Relaxed structures from a DFT study of Ga on Al's site near the interface of amorphous Al2O3 on amorphous InGaZn4O7

They can include metastable forms and reference structures, such as a clean host or a free molecule. Learned potentials proposed many of the starting structures, and made any amorphous part.

A periodic cell (Al51Ga12In11O155Zn44), relaxed in r2SCAN:
273
Lattice="11 0 0 0 11 0 0 0 25.5228" pbc="T T T"
Al 3.607 1.351 0.041
Zn 3.543 4.386 0.044
Zn 0.544 1.334 0.196
O 5.494 3.877 0.174
O 8.554 7.751 0.175
Al 10.668 4.577 0.347
Zn 2.239 6.959 0.37
Zn 10.509 7.897 0.448
Zn 5.081 8.632 0.384
Ga 6.637 0.499 0.517
O 7.001 9.73 0.578
In 7.556 5.818 0.665
O 3.198 8.837 0.788
Zn 8.608 2.306 1.428
O 2.983 5.597 1.44
O 6.004 7.197 1.439
O 3.936 1.866 1.704
O 10.418 1.558 1.831
O 6.865 1.365 2.125
O 7.75 3.989 2.064
O 10.842 4.468 2.14
O 0.866 7.596 2.096
In 7.744 8.455 2.12
In 5.689 3.192 2.276
Zn 4.452 6.514 2.389
Zn 1.346 5.694 2.584
O 8.694 6.604 2.575
Zn 2.359 8.89 2.624
Zn 10.711 10.894 2.786
O 9.54 9.362 2.953
O 1.667 10.673 3.039
Ga 3.047 0.95 3.06
Zn 0.327 2.773 3.169
O 4.854 4.873 3.329
Zn 10.471 7.673 3.527
In 8.935 4.815 3.643
O 3.793 7.909 3.626
O 6.953 9.593 3.651
O 2.153 2.425 3.815
O 4.398 10.982 3.833
Zn 6.306 0.63 3.865
O 5.502 2.517 4.381
O 1.946 5.46 4.449
Zn 5.278 8.938 4.443
Ga 8.647 10.021 4.602
O 10.192 3.361 4.708
In 3.422 3.836 4.681
O 10.285 0.167 4.788
Zn 5.738 5.731 4.837
O 0.916 8.369 4.852
O 9.95 6.3 5.048
Zn 2.601 7.299 5.075
Zn 1.026 10.317 5.17
O 7.565 5.005 5.286
O 7.68 0.448 5.361
O 6.344 7.37 5.563
Zn 4.296 0.488 5.718
In 0.372 4.819 5.75
O 8.911 8.638 5.794
Zn 9.44 1.576 5.921
Ga 8.119 6.861 5.918
O 4.651 4.645 6.108
O 2.433 0.214 6.172
In 6.461 3.225 6.192
O 5.116 9.751 6.205
O 1.832 3.577 6.648
In 10.742 7.938 6.599
O 3.258 7.737 6.832
Zn 6.675 10.797 6.928
O 5.411 1.452 7.022
Zn 1.537 1.642 7.006
O 8.22 2.468 7.168
Zn 5.337 8.15 7.246
O 0.583 6.154 7.433
Zn 2.778 9.594 7.425
O 0.75 9.478 7.49
O 10.723 1.491 7.594
O 8.749 6.895 7.738
Zn 4.704 5.114 7.987
O 6.274 4.039 8.223
Zn 2.353 6.789 8.221
Ga 1.988 3.836 8.508
O 5.612 6.764 8.531
O 6.798 9.65 8.473
Zn 4.275 1.166 8.562
Zn 9.737 2.873 8.569
Zn 0.034 10.847 8.631
O 2.592 2.112 8.832
Zn 7.044 2.356 8.812
Zn 7.322 5.632 8.852
Zn 10.263 5.729 8.945
O 3.857 10.291 8.893
O 3.127 5.124 9.111
In 8.378 8.508 9.176
O 0.422 3.999 9.434
O 8.814 4.482 9.364
O 9.524 10.161 9.736
O 5.717 1.407 9.926
O 2.378 7.707 9.859
O 8.611 2.06 10.123
Zn 5.745 10.254 10.111
O 1.177 10.957 10.229
O 10.436 7.149 10.253
O 7.543 7.078 10.434
Zn 5.541 7.28 10.393
In 2.864 9.597 10.659
Ga 8.602 0.397 10.896
In 2.172 1.684 10.896
Ga 8.433 3.716 11.134
Ga 1.082 7.264 11.057
Zn 3.468 5.129 11.197
O 4.792 8.854 11.224
Ga 5.404 2.501 11.365
O 3.691 3.197 11.444
O 6.607 3.919 11.357
Zn 0.363 4.434 11.397
Zn 10.802 9.955 11.387
O 7.188 10.435 11.428
O 3.53 0.322 11.736
Zn 8.982 6.927 11.773
O 9.584 4.963 11.918
O 4.935 6.15 11.94
O 1.71 5.768 12.042
O 1.213 8.813 12.037
O 0.73 2.623 12.092
O 9.861 0.417 12.252
O 9.402 8.663 12.623
Zn 6.469 5.325 12.779
O 8.459 2.636 12.901
Zn 4.72 7.867 12.959
O 5.601 1.669 13.131
Ga 10.2 2.02 13.098
Zn 7.739 9.564 13.062
Al 4.084 0.57 13.36
O 7.972 6.28 13.63
Zn 10.995 8.607 13.702
Zn 1.662 2.955 13.849
O 3.008 7.608 13.867
Zn 9.655 5.396 14.009
Al 2.044 6.13 14.017
O 3.074 1.71 14.133
Ga 7.111 2.411 14.119
Zn 4.352 3.238 14.071
O 6.272 8.354 14.095
O 10.726 3.853 14.213
O 2.828 4.511 14.192
O 0.292 6.731 14.226
O 6.208 4.077 14.335
O 4.189 10.065 14.314
O 7.182 10.647 14.618
O 10.915 1.514 14.731
O 1.207 9.784 14.739
Al 2.81 9.017 14.905
Al 7.491 7.361 14.978
Al 5.729 9.795 15.254
Al 0.346 0.061 15.597
O 7.797 1.889 15.773
Al 10.83 3.069 15.765
O 8.829 8.093 15.806
Al 8.101 0.17 15.994
Al 5.906 4.775 16.045
O 4.374 5.674 16.03
O 1.947 6.008 16.015
O 9.724 10.507 16.027
O 4.578 3.205 16.124
Al 2.992 4.396 16.139
O 1.577 3.183 16.193
Ga 0.231 6.617 16.156
O 9.807 5.546 16.329
O 6.837 6.368 16.258
O 5.317 0.185 16.549
O 3.113 8.52 16.546
O 6.177 8.877 16.704
O 7.329 4.143 16.987
Al 9.686 9.007 16.973
O 0.947 0.595 17.075
Al 4.865 1.788 17.13
O 0.297 8.255 17.07
O 9.857 2.924 17.159
Al 8.448 5.43 17.448
Al 3.477 6.45 17.405
Al 7.975 2.57 17.51
Al 1.705 2.031 17.555
O 7.699 10.951 17.729
Al 6.376 7.47 17.812
Al 1.908 8.688 17.82
O 3.08 4.684 17.939
O 3.332 1.539 17.986
Al 6.037 10.225 17.977
O 6.183 2.318 18.229
O 4.979 6.573 18.453
O 7.735 6.617 18.586
O 2.387 7.206 18.595
O 9.482 9.443 18.689
O 1.111 2.958 18.92
O 2.197 10.051 18.857
O 8.836 1.897 19.015
Al 10.223 3.124 19.022
O 9.154 4.595 19.004
O 6.003 8.82 19.11
Al 8.931 0.139 19.227
O 5.08 0.112 19.34
Al 3.326 0.333 19.281
Al 2.515 4.194 19.515
Al 5.74 3.091 19.731
O 3.944 3.1 20.128
O 6.447 4.684 20.051
O 1.121 5.314 20.056
Al 8.191 5.619 20.113
Al 5.186 5.926 20.083
Al 9.999 8.499 20.066
O 0.725 8.416 20.164
O 10.671 0.261 20.282
Al 2.009 6.976 20.324
Al 1.166 10.153 20.442
O 9.357 6.975 20.46
O 3.557 5.573 20.631
Al 5.042 8.634 20.583
O 7.762 10.837 20.563
O 2.446 0.419 20.815
Al 6.103 0.332 20.863
O 10.503 3.062 20.898
O 3.307 8.332 20.975
O 5.91 2.057 21.159
O 5.843 7.144 21.204
Al 0.538 4.387 21.409
Al 10.721 1.469 21.648
O 9.503 9.179 21.645
O 5.301 9.977 21.675
Al 4.272 2.615 21.86
O 2.152 3.781 22.033
O 8.357 5.538 22.006
O 1.82 6.644 22.139
Al 9.017 7.287 22.182
Al 8.412 10.499 22.229
O 0.95 10.054 22.384
O 9.227 1.151 22.529
Al 3.265 5.333 22.506
Al 2.335 0.32 22.602
O 3.955 1.143 22.792
O 4.696 4.078 22.822
Al 2.962 8.068 22.751
O 1.047 1.626 22.922
O 6.836 0.316 23.014
O 10.766 4.812 22.965
O 7.626 7.92 23.017
Al 5.963 7.209 23.091
O 4.196 6.822 23.166
Al 8.932 4.584 23.337
O 10.421 7.486 23.279
O 7.531 3.378 23.406
Al 10.609 9.3 23.385
Al 5.066 10.559 23.398
O 3.255 9.838 23.498
Al 7.889 1.662 23.562
Al 0.805 6.355 23.661
Al 1.621 3.268 23.762
O 8.962 9.948 23.897
Al 6.02 4.211 24.01
O 2.261 5.089 24.091
O 5.749 8.859 24.102
O 6.52 5.872 24.221
O 1.927 7.86 24.233
Al 7.695 8.887 24.553
O 2.997 2.735 24.755
Al 2.111 9.562 25.015
O 5.038 0.409 25.097
O 0.377 3.159 25.104
O 9.059 4.734 25.124
O 0.287 9.529 25.103
O 8.012 1.477 25.288
O 0.331 6.143 25.434
O 2.162 0.319 25.494

A periodic cell (Al51Ga12In11O155Zn44, charge +1, net moment 1 μB), relaxed in r2SCAN:
273
Lattice="11 0 0 0 11 0 0 0 25.5228" pbc="T T T"
O 2.176 0.321 0.029
Zn 3.568 4.398 0.048
Al 3.616 1.356 0.062
Zn 0.551 1.338 0.189
O 5.517 3.901 0.178
O 8.558 7.76 0.184
Zn 2.272 6.945 0.342
Al 10.676 4.593 0.361
Zn 10.521 7.911 0.432
Zn 5.089 8.644 0.385
Ga 6.649 0.511 0.511
O 7.003 9.739 0.593
In 7.553 5.83 0.657
O 3.206 8.832 0.794
Zn 8.622 2.321 1.419
O 2.996 5.604 1.454
O 6.017 7.211 1.454
O 3.961 1.874 1.723
O 10.428 1.568 1.839
O 6.881 1.376 2.123
O 7.763 4.004 2.069
O 0.867 7.612 2.106
In 7.756 8.47 2.127
O 10.847 4.487 2.158
In 5.708 3.204 2.272
Zn 4.465 6.519 2.389
Zn 1.355 5.719 2.584
O 8.712 6.632 2.603
Zn 2.365 8.886 2.619
Zn 10.725 10.906 2.784
O 9.55 9.379 2.974
Ga 3.056 0.955 3.061
O 1.681 10.673 3.066
Zn 0.332 2.785 3.171
O 4.872 4.878 3.343
Zn 10.477 7.675 3.525
In 8.95 4.83 3.642
O 3.807 7.912 3.638
O 6.968 9.611 3.675
Zn 6.327 0.625 3.845
O 2.159 2.428 3.824
O 4.409 10.985 3.847
O 5.513 2.498 4.385
Zn 5.279 8.954 4.433
O 1.956 5.482 4.461
Ga 8.677 10.025 4.616
O 10.199 3.369 4.725
In 3.417 3.857 4.667
O 10.307 0.179 4.8
Zn 5.739 5.767 4.846
O 0.942 8.38 4.865
O 9.956 6.317 5.069
Zn 2.625 7.318 5.095
Zn 1.068 10.336 5.153
O 7.564 5.026 5.279
O 7.707 0.461 5.375
O 6.351 7.393 5.605
Zn 4.316 0.536 5.713
In 0.383 4.834 5.758
O 8.919 8.659 5.832
Zn 9.452 1.584 5.916
Ga 8.136 6.868 5.927
O 4.66 4.644 6.102
O 2.462 0.235 6.191
In 6.467 3.245 6.153
O 5.114 9.775 6.198
In 10.763 7.964 6.601
O 1.846 3.583 6.653
O 3.322 7.76 6.858
Zn 6.681 10.809 6.918
Zn 1.535 1.655 7.002
O 5.425 1.462 7.051
O 8.209 2.481 7.145
Zn 5.38 8.2 7.278
O 0.607 6.184 7.431
Zn 2.791 9.613 7.443
O 0.787 9.492 7.501
O 10.715 1.497 7.576
O 8.74 6.881 7.749
Zn 4.697 5.107 7.974
O 6.288 4.055 8.203
Zn 2.371 6.796 8.222
O 6.729 9.548 8.409
Ga 1.998 3.832 8.515
O 5.617 6.749 8.522
Zn 4.25 1.19 8.582
Zn 9.746 2.883 8.557
Zn 0.057 10.859 8.635
Zn 7.016 2.35 8.776
O 2.571 2.108 8.877
Zn 7.326 5.629 8.858
Zn 10.267 5.736 8.935
O 3.877 10.295 8.926
O 3.139 5.125 9.113
In 8.379 8.497 9.177
O 8.812 4.48 9.339
O 0.411 4.017 9.397
O 9.512 10.163 9.665
O 2.374 7.734 9.847
O 5.72 1.398 9.92
O 8.575 2.049 10.054
Zn 5.695 10.222 10.074
O 10.423 7.166 10.236
O 1.171 10.978 10.252
O 7.529 7.058 10.418
Zn 5.522 7.262 10.394
In 2.846 9.607 10.697
Ga 8.562 0.383 10.811
In 2.156 1.703 10.982
Ga 1.075 7.269 11.035
Ga 8.43 3.679 11.109
Zn 3.472 5.111 11.218
O 4.78 8.834 11.234
O 6.606 3.923 11.319
O 7.197 10.318 11.306
Ga 5.422 2.485 11.374
Zn 0.418 4.405 11.369
Zn 10.79 10.002 11.413
O 3.716 3.19 11.473
Zn 8.978 6.939 11.746
O 3.512 0.313 11.789
O 9.613 4.942 11.832
O 4.948 6.144 11.935
O 1.716 5.775 12.01
O 1.192 8.817 12.023
O 0.722 2.668 12.141
O 9.764 0.427 12.182
O 9.401 8.656 12.625
O 8.444 2.635 12.848
Zn 6.481 5.309 12.767
Zn 4.755 7.848 12.988
Zn 7.745 9.584 13.023
O 5.647 1.626 13.098
Ga 10.183 1.994 13.13
Al 4.137 0.532 13.398
O 8.014 6.241 13.604
Zn 0.01 8.57 13.678
Zn 9.675 5.271 13.795
O 3.021 7.541 13.849
Zn 4.315 3.265 14.048
Al 2.025 6.075 14.002
Ga 7.112 2.427 14.097
Zn 1.574 2.685 14.145
O 6.347 8.319 14.108
O 2.728 4.427 14.203
O 0.23 6.64 14.154
O 3.199 1.667 14.252
O 6.185 4.078 14.317
O 4.233 9.985 14.316
O 0.229 1.22 14.376
O 10.491 3.683 14.376
O 7.202 10.643 14.589
O 1.229 9.6 14.817
Al 2.86 8.92 14.929
Al 7.584 7.317 14.976
Al 5.784 9.766 15.259
Al 0.372 10.986 15.537
O 7.788 1.903 15.741
O 9.051 7.857 15.838
O 9.708 10.445 15.947
Al 8.123 0.2 15.96
O 4.365 5.696 15.998
O 1.884 6.036 15.957
O 4.575 3.242 16.131
Al 10.716 3.731 16.101
Al 2.97 4.431 16.131
Al 5.899 4.769 16.051
Ga 0.168 6.737 16.075
O 1.472 3.264 16.238
O 6.868 6.357 16.248
O 5.315 0.163 16.548
O 10.033 5.366 16.551
O 3.193 8.438 16.581
O 6.383 8.909 16.701
O 0.931 0.524 17.033
O 7.364 4.128 16.988
Al 9.714 9.004 16.983
Al 4.819 1.787 17.099
O 0.327 8.274 17.118
O 9.834 2.811 17.247
Al 3.501 6.5 17.389
Al 1.601 2.002 17.52
Al 7.935 2.507 17.54
Al 8.477 5.387 17.519
O 7.729 0.064 17.714
Al 6.411 7.48 17.814
Al 1.945 8.688 17.839
O 3.272 1.554 17.939
O 3.058 4.732 17.915
Al 6.075 10.268 17.981
O 6.136 2.33 18.207
O 5.013 6.566 18.428
O 7.764 6.62 18.587
O 2.414 7.21 18.617
O 9.444 9.453 18.682
O 1.075 2.948 18.912
O 2.226 10.062 18.858
O 8.752 1.926 19.134
Al 10.176 3.086 19.106
O 9.156 4.59 19.069
O 5.967 8.84 19.079
O 5.08 0.149 19.332
Al 8.929 0.164 19.26
Al 3.322 0.38 19.268
Al 2.494 4.188 19.47
Al 5.725 3.104 19.722
O 3.922 3.11 20.105
O 6.443 4.698 20.054
O 1.132 5.3 20.069
Al 5.185 5.943 20.077
Al 9.996 8.517 20.066
Al 8.185 5.63 20.151
O 0.724 8.427 20.153
O 10.667 0.269 20.268
Al 2.018 6.971 20.331
Al 1.178 10.159 20.433
O 9.345 6.998 20.472
O 3.564 5.592 20.638
Al 5.028 8.66 20.576
O 7.739 10.813 20.567
O 2.434 0.452 20.807
Al 6.091 0.358 20.87
O 10.525 3.047 20.948
O 3.297 8.352 20.983
O 5.888 2.081 21.157
O 5.845 7.172 21.191
Al 0.568 4.375 21.431
Al 10.735 1.446 21.678
O 9.514 9.197 21.653
O 5.285 9.999 21.673
Al 4.237 2.644 21.854
O 8.366 5.554 22.03
O 2.182 3.77 22.064
O 1.822 6.648 22.146
Al 9.023 7.305 22.194
Al 8.394 10.492 22.237
O 0.947 10.078 22.371
O 9.225 1.137 22.529
Al 3.279 5.349 22.512
Al 2.341 0.333 22.597
O 3.95 1.163 22.793
O 4.704 4.095 22.825
Al 2.961 8.085 22.754
O 6.829 0.333 23.014
O 1.052 1.625 22.961
O 10.786 4.821 22.977
O 7.626 7.944 23.014
Al 5.965 7.231 23.084
O 4.2 6.845 23.169
Al 8.953 4.589 23.346
O 10.425 7.503 23.294
O 7.547 3.391 23.408
Al 10.608 9.322 23.382
Al 5.062 10.581 23.399
O 3.249 9.86 23.508
Al 7.894 1.671 23.557
Al 0.808 6.366 23.664
Al 1.635 3.276 23.789
O 8.957 9.957 23.907
Al 6.033 4.227 24.002
O 2.279 5.107 24.107
O 5.752 8.878 24.107
O 6.521 5.893 24.219
O 1.927 7.878 24.235
Al 7.695 8.896 24.561
O 3.007 2.743 24.784
Al 2.117 9.576 25.028
O 5.045 0.422 25.104
O 0.386 3.172 25.125
O 9.069 4.747 25.135
O 0.291 9.555 25.101
O 8.023 1.488 25.285
O 0.344 6.156 25.444

A periodic cell (Al51Ga12In11O155Zn44), relaxed in HSE06:
273
Lattice="11 0 0 0 11 0 0 0 25.5228" pbc="T T T"
Al 3.615 1.349 0.029
Zn 3.567 4.394 0.034
Zn 0.554 1.347 0.176
O 5.515 3.887 0.161
O 8.558 7.761 0.163
Al 10.683 4.593 0.329
Zn 2.236 6.975 0.357
Zn 10.514 7.909 0.421
Zn 5.087 8.635 0.362
Ga 6.642 0.498 0.494
O 7.001 9.73 0.563
In 7.57 5.827 0.658
O 3.197 8.842 0.765
Zn 8.62 2.293 1.411
O 2.996 5.615 1.419
O 6.01 7.203 1.412
O 3.958 1.86 1.687
O 10.437 1.556 1.821
O 6.87 1.361 2.099
O 7.774 3.978 2.055
O 10.868 4.482 2.113
O 0.871 7.602 2.09
In 7.749 8.453 2.099
In 5.722 3.196 2.257
Zn 4.463 6.523 2.373
O 8.653 6.586 2.542
Zn 1.366 5.702 2.568
Zn 2.37 8.902 2.607
Zn 10.725 10.897 2.789
O 9.54 9.36 2.935
Ga 3.06 0.962 3.047
O 1.685 10.685 3.038
Zn 0.339 2.795 3.15
O 4.876 4.875 3.3
Zn 10.495 7.699 3.535
In 8.944 4.825 3.63
O 3.799 7.915 3.615
O 6.961 9.581 3.625
O 4.406 0.015 3.841
O 2.183 2.45 3.791
Zn 6.311 0.643 3.85
O 5.547 2.544 4.356
O 1.966 5.462 4.44
Zn 5.295 8.938 4.435
In 3.448 3.857 4.63
Ga 8.643 10.005 4.581
O 10.216 3.396 4.682
O 10.277 0.156 4.778
Zn 5.764 5.713 4.827
O 0.926 8.377 4.862
O 9.968 6.301 5.013
Zn 2.613 7.313 5.073
Zn 1.018 10.321 5.195
O 7.675 0.419 5.348
O 7.587 5.014 5.275
O 6.351 7.363 5.553
Zn 4.264 0.465 5.729
In 0.394 4.829 5.731
O 8.929 8.62 5.76
Zn 9.426 1.54 5.93
Ga 8.127 6.859 5.899
O 4.647 4.638 6.081
O 2.411 0.221 6.206
In 6.453 3.217 6.178
O 5.101 9.739 6.193
In 10.742 7.933 6.591
O 1.811 3.584 6.673
O 3.251 7.729 6.843
Zn 6.641 10.804 6.909
O 5.379 1.456 7.019
Zn 1.526 1.661 7.035
O 8.194 2.453 7.139
Zn 5.326 8.129 7.226
O 0.567 6.159 7.414
O 0.737 9.466 7.485
Zn 2.765 9.585 7.454
O 10.707 1.469 7.597
O 8.745 6.912 7.72
Zn 4.698 5.12 7.966
O 6.266 4.043 8.187
Zn 2.333 6.787 8.232
Zn 9.712 2.857 8.548
Ga 1.982 3.835 8.527
O 5.615 6.759 8.534
O 6.781 9.658 8.454
Zn 4.246 1.181 8.578
Zn 0.044 10.83 8.65
Zn 7.005 2.366 8.799
Zn 7.323 5.628 8.832
O 2.57 2.122 8.898
O 3.846 10.299 8.918
Zn 10.263 5.719 8.957
O 3.129 5.123 9.109
In 8.341 8.516 9.133
O 8.802 4.468 9.343
O 0.41 4.012 9.425
O 9.517 10.123 9.707
O 5.697 1.404 9.931
O 2.375 7.741 9.851
O 8.57 2.04 10.076
Zn 5.721 10.245 10.096
O 10.474 7.116 10.275
O 1.186 10.967 10.254
O 7.557 7.093 10.411
Zn 5.547 7.279 10.397
In 2.864 9.614 10.687
Ga 8.579 0.372 10.831
In 2.155 1.692 10.982
Ga 8.435 3.674 11.108
Ga 1.115 7.259 11.063
Zn 3.496 5.103 11.219
O 4.779 8.846 11.238
Ga 5.418 2.47 11.392
O 6.618 3.893 11.359
Zn 0.421 4.402 11.39
Zn 10.804 9.974 11.403
O 7.189 10.391 11.385
O 3.719 3.18 11.5
Zn 9.002 6.953 11.728
O 3.492 0.314 11.818
O 9.609 4.928 11.848
O 4.965 6.144 11.943
O 1.74 5.765 12.041
O 1.216 8.81 12.04
O 9.81 0.427 12.174
O 0.743 2.659 12.161
O 9.418 8.644 12.66
Zn 6.486 5.3 12.783
O 8.465 2.621 12.881
Zn 4.752 7.855 12.976
Zn 7.763 9.582 13.038
O 5.636 1.632 13.131
Ga 10.2 1.977 13.13
Al 4.126 0.533 13.417
O 8.013 6.237 13.629
Zn 0.041 8.564 13.687
Zn 9.681 5.279 13.801
O 3.032 7.542 13.88
Al 2.046 6.072 14.021
Ga 7.122 2.42 14.109
Zn 4.319 3.25 14.068
O 6.345 8.316 14.125
Zn 1.575 2.687 14.158
O 2.742 4.427 14.238
O 0.259 6.64 14.194
O 3.196 1.66 14.284
O 6.193 4.064 14.34
O 4.236 9.989 14.339
O 0.211 1.239 14.421
O 10.521 3.706 14.391
O 7.214 10.63 14.621
O 1.24 9.615 14.843
Al 2.865 8.925 14.948
Al 7.578 7.314 14.988
Al 5.791 9.757 15.264
Al 0.378 10.996 15.563
O 7.788 1.891 15.766
O 9.024 7.864 15.869
Al 8.124 0.19 15.985
O 4.378 5.685 16.02
O 1.915 6.035 15.996
O 9.716 10.448 15.974
Al 10.729 3.738 16.109
Al 5.905 4.758 16.06
Ga 0.201 6.721 16.103
O 4.584 3.234 16.157
Al 2.988 4.421 16.151
O 1.481 3.271 16.263
O 6.873 6.348 16.265
O 5.323 0.161 16.564
O 10.044 5.373 16.573
O 3.188 8.437 16.597
O 6.351 8.896 16.713
O 7.37 4.127 16.994
Al 9.716 8.999 16.989
O 0.936 0.535 17.056
Al 4.831 1.779 17.117
O 0.327 8.267 17.126
O 9.842 2.827 17.253
Al 3.492 6.492 17.39
Al 1.611 2.009 17.535
Al 7.947 2.516 17.541
Al 8.476 5.391 17.519
O 7.73 0.029 17.73
Al 6.406 7.471 17.818
Al 1.942 8.681 17.847
O 3.073 4.723 17.934
O 3.28 1.548 17.952
Al 6.074 10.254 17.985
O 6.151 2.327 18.218
O 5.001 6.577 18.439
O 7.755 6.609 18.597
O 2.405 7.201 18.619
O 9.459 9.446 18.689
O 1.081 2.949 18.927
O 2.227 10.052 18.864
O 8.767 1.91 19.116
Al 10.179 3.084 19.102
O 9.148 4.583 19.073
O 5.981 8.834 19.089
O 5.081 0.138 19.334
Al 8.93 0.151 19.255
Al 3.325 0.366 19.269
Al 2.503 4.187 19.486
Al 5.726 3.099 19.726
O 3.93 3.105 20.112
O 6.437 4.692 20.053
O 1.134 5.298 20.069
Al 8.182 5.628 20.148
Al 5.183 5.938 20.074
Al 10.004 8.512 20.068
O 0.73 8.425 20.158
O 10.668 0.263 20.268
Al 2.025 6.963 20.331
Al 1.176 10.158 20.433
O 9.343 6.998 20.466
O 3.565 5.579 20.636
Al 5.038 8.647 20.574
O 7.746 10.812 20.566
O 2.436 0.441 20.803
Al 6.097 0.35 20.868
O 10.521 3.041 20.942
O 3.311 8.333 20.976
O 5.892 2.072 21.154
O 5.848 7.16 21.189
Al 0.566 4.367 21.421
O 9.515 9.192 21.647
Al 10.738 1.44 21.668
O 5.29 9.991 21.663
Al 4.247 2.634 21.852
O 2.18 3.766 22.043
O 8.367 5.552 22.017
O 1.832 6.641 22.135
Al 9.025 7.3 22.185
Al 8.403 10.492 22.229
O 0.941 10.086 22.367
O 9.229 1.134 22.524
Al 3.278 5.337 22.504
Al 2.339 0.33 22.591
Al 2.976 8.066 22.743
O 3.95 1.154 22.782
O 4.706 4.082 22.822
O 1.056 1.628 22.936
O 6.832 0.327 22.994
O 10.78 4.821 22.958
O 7.63 7.934 23.004
Al 5.972 7.216 23.078
O 4.209 6.825 23.16
Al 8.95 4.592 23.337
O 10.432 7.496 23.268
O 7.553 3.385 23.398
Al 10.61 9.311 23.367
Al 5.061 10.566 23.384
Al 7.893 1.665 23.544
O 3.253 9.846 23.48
Al 0.816 6.361 23.647
Al 1.638 3.276 23.769
O 8.959 9.949 23.891
Al 6.038 4.22 23.999
O 2.273 5.095 24.083
O 5.752 8.867 24.082
O 6.534 5.88 24.209
O 1.934 7.87 24.21
Al 7.695 8.889 24.545
O 3.002 2.74 24.765
Al 2.115 9.571 24.993
O 5.043 0.41 25.079
O 0.383 3.173 25.091
O 9.072 4.75 25.117
O 0.294 9.537 25.077
O 8.011 1.476 25.266
O 0.342 6.158 25.416
O 2.17 0.322 25.485
